Relaxed point defects in C8GeSi7 (R3m)

Each is one defect in a periodic cell, named by the atoms that it adds and removes. Nearby atoms may have rearranged, and its site needn't be the most stable one. Unless it was free, the lattice is the bulk crystal's, which may come from another functional.

One C vacancy (C71Ge9Si63, net moment 0.5 μB), relaxed in r2SCAN:
143
Lattice="4.641 8.0384 0 -9.2819 0 0 1.547 0.8932 20.5681" pbc="T T T"
C -3.065 0 0.012
C -4.654 2.672 -0.002
C 1.522 2.651 -0.002
C 0.001 5.36 0.002
C 3.109 5.384 0.012
C -1.584 8.031 -0.002
Ge -0.035 1.671 0.698
Ge -6.203 1.778 0.733
Ge -3.103 1.789 0.736
Ge -4.644 4.457 0.736
Ge -1.54 4.47 0.743
Ge 1.539 4.466 0.747
Ge -0.004 7.138 0.747
Ge -3.212 7.173 0.698
Ge 3.164 7.185 0.793
Si -0.013 1.776 3.141
Si -3.109 7.139 3.141
Si -6.2 1.779 3.151
Si -3.102 1.781 3.155
Si -4.65 4.462 3.155
Si -1.556 4.461 3.158
Si 1.536 4.461 3.162
Si -0.009 7.138 3.162
Si 3.064 7.128 3.171
C -7.748 0.886 3.802
C -4.651 0.889 3.809
C -1.559 0.884 3.81
C -6.197 3.566 3.809
C -3.103 3.567 3.81
C -0.011 3.565 3.81
C -4.655 6.247 3.81
C -1.559 6.246 3.81
C 1.527 6.24 3.838
C -7.744 0.888 5.433
C -4.648 0.889 5.438
C -1.555 0.888 5.438
C -6.195 3.568 5.438
C -3.101 3.569 5.439
C -0.008 3.568 5.44
C -4.649 6.247 5.438
C -1.555 6.248 5.44
C 1.534 6.245 5.459
Si -4.648 2.676 6.084
Si -1.554 2.675 6.085
Si 1.54 2.675 6.083
Si -3.101 5.356 6.085
Si -0.01 5.353 6.093
Si 3.087 5.354 6.089
Si -1.555 8.034 6.083
Si 1.539 8.034 6.089
Si 4.634 8.034 6.082
C -4.644 2.678 7.976
C -1.55 2.677 7.976
C 1.544 2.677 7.975
C -3.098 5.357 7.976
C -0.006 5.356 7.982
C 3.091 5.356 7.979
C -1.55 8.037 7.975
C 1.544 8.037 7.979
C 4.638 8.037 7.975
Si -7.738 0.892 8.602
Si -4.644 0.892 8.604
Si -1.549 0.892 8.604
Si -6.19 3.571 8.604
Si -3.096 3.571 8.603
Si -0.003 3.57 8.605
Si -4.643 6.251 8.604
Si -1.551 6.251 8.605
Si 1.544 6.25 8.604
C -7.734 0.894 10.496
C -4.64 0.894 10.497
C -1.546 0.894 10.496
C -6.187 3.573 10.497
C -3.093 3.573 10.496
C 0.001 3.572 10.497
C -4.64 6.253 10.496
C -1.547 6.253 10.497
C 1.548 6.253 10.497
Si -4.639 2.68 11.124
Si -1.546 2.68 11.125
Si 1.549 2.68 11.124
Si -3.093 5.36 11.125
Si 0.002 5.36 11.124
Si 3.096 5.361 11.125
Si -1.545 8.039 11.124
Si 1.549 8.039 11.125
Si 4.643 8.039 11.124
C -4.635 2.683 13.016
C -1.542 2.682 13.017
C 1.553 2.684 13.017
C -3.09 5.362 13.017
C 0.006 5.362 13.016
C 3.1 5.364 13.018
C -1.541 8.041 13.017
C 1.554 8.041 13.018
C 4.647 8.042 13.017
Si -7.728 0.897 13.642
Si -4.633 0.897 13.643
Si -1.54 0.896 13.648
Si -6.18 3.578 13.643
Si -3.088 3.576 13.645
Si 0.004 3.577 13.643
Si -4.635 6.257 13.648
Si -1.541 6.254 13.643
Si 1.553 6.256 13.647
C -7.722 0.901 15.534
C -4.627 0.899 15.535
C -1.534 0.898 15.543
C -6.176 3.582 15.535
C -3.086 3.577 15.537
C 0.006 3.579 15.535
C -4.631 6.261 15.543
C -1.539 6.254 15.535
C 1.557 6.258 15.541
Si -4.632 2.685 16.167
Si -1.539 2.685 16.169
Si 1.558 2.691 16.153
Si -3.086 5.363 16.169
Si 0.009 5.364 16.167
Si 3.105 5.367 16.173
Si -1.531 8.042 16.153
Si 1.559 8.044 16.173
Si 4.658 8.048 16.17
C 1.559 2.705 18.043
C -1.519 8.036 18.043
C -4.634 2.684 18.057
C -1.539 2.684 18.06
C -3.086 5.363 18.06
C 0.01 5.365 18.059
C 3.109 5.372 18.068
C 1.566 8.045 18.068
C 4.668 8.054 18.082
Si -7.685 0.922 18.637
Si -4.627 0.898 18.688
Si -1.528 0.902 18.701
Si -6.177 3.583 18.688
Si -3.089 3.575 18.688
Si 0.003 3.58 18.682
Si -4.624 6.264 18.701
Si -1.539 6.252 18.682
Si 1.556 6.258 18.693
C -0.005 3.56 20.56
C -1.56 6.254 20.56
